Relaxed structures: P42/ncm AuBr(001) on P4mm BaTiO3(100)

1 cell of AuBr(001) on 1 of BaTiO3(100), with [010] along [010]; the film is strained by −3.5% and −5.0% in the plane and +4.6% along its normal. The learned potential PET-MAD placed the film on the substrate, for up to three pairs of terminations. DFT then relaxed up to 6 Å on each side of the interface, with the rest of the substrate held and the rest of the film rigid, and the same atoms of each slab alone.

The interface (6 Au, 5 Ba, 6 Br, 15 O and 5 Ti atoms), relaxed in r2SCAN+rVV10:
37
Lattice="3.9762 0 0 0 4.0379 0 0 0 51.2" pbc="T T F"
O 0.096 1.929 6.582
O 2.035 3.887 6.604
Ti 1.912 2.096 6.715
Ba 3.957 0.009 8.515
O 2.011 1.966 8.595
O 0.048 1.962 10.582
Ti 1.919 2.101 10.6
O 2.007 3.935 10.585
Ba 0 0.013 12.568
O 1.988 1.974 12.568
O 0 1.974 14.556
Ti 1.988 2.087 14.556
O 1.988 3.953 14.556
Ba 0 0.013 16.544
O 1.988 1.974 16.544
O 0 1.974 18.532
Ti 1.988 2.087 18.532
O 1.988 3.953 18.532
Ba 0.006 0.013 20.506
O 1.986 1.976 20.51
O 3.966 1.987 22.538
Ti 2.018 2.079 22.549
O 1.988 3.974 22.545
O 1.978 1.969 24.443
Ba 0.021 0.026 24.454
Br 2.168 2.243 27.278
Au 1.185 1.265 29.414
Au 3.145 3.256 29.389
Br 0.165 0.235 31.461
Br 2.163 2.263 33.928
Au 3.158 1.262 35.993
Au 1.172 3.281 35.986
Br 0.175 0.25 38.049
Br 2.163 2.274 40.468
Au 1.169 1.256 42.526
Au 3.162 3.28 42.523
Br 0.177 0.25 44.593

The strained slab of P42/ncm AuBr(001) alone (6 Au and 6 Br atoms), relaxed in r2SCAN+rVV10:
12
Lattice="3.9762 0 0 0 4.0379 0 0 0 30.24" pbc="T T F"
Br 2.167 2.278 6.518
Au 1.178 1.266 8.588
Au 3.163 3.281 8.586
Br 0.182 0.257 10.646
Br 2.173 2.271 13.057
Au 3.167 1.271 15.122
Au 1.181 3.289 15.114
Br 0.184 0.258 17.177
Br 2.173 2.282 19.596
Au 1.178 1.264 21.655
Au 3.171 3.288 21.652
Br 0.186 0.258 23.722

The interface (6 Au, 5 Ba, 6 Br, 15 O and 5 Ti atoms), relaxed in r2SCAN+rVV10:
37
Lattice="3.9762 0 0 0 4.0379 0 0 0 51.2" pbc="T T F"
O 1.981 1.968 6.708
Ba 0.01 0.02 6.754
O 3.968 1.98 8.619
Ti 2.004 2.074 8.601
O 1.986 3.969 8.611
O 1.986 1.972 10.649
Ba 0.004 0.014 10.659
O 0 1.974 12.619
Ti 1.988 2.087 12.619
O 1.988 3.953 12.619
Ba 0 0.013 14.607
O 1.988 1.974 14.607
O 0 1.974 16.595
Ti 1.988 2.087 16.595
O 1.988 3.953 16.595
Ba 0 0.013 18.583
O 1.988 1.974 18.583
O 3.937 1.97 20.567
Ti 2.04 2.102 20.553
O 1.972 3.941 20.567
Ba 3.965 0.012 22.632
O 1.987 1.968 22.561
Ti 1.9 2.106 24.444
O 0.078 1.941 24.548
O 2.019 3.897 24.53
Br 2.81 1.104 27.218
Au 1.657 0.253 29.276
Au 3.644 2.27 29.275
Br 0.613 3.327 31.338
Br 2.593 1.311 33.808
Au 3.587 0.311 35.873
Au 1.601 2.329 35.866
Br 0.604 3.337 37.929
Br 2.593 1.322 40.347
Au 1.599 0.304 42.406
Au 3.592 2.328 42.403
Br 0.607 3.337 44.473
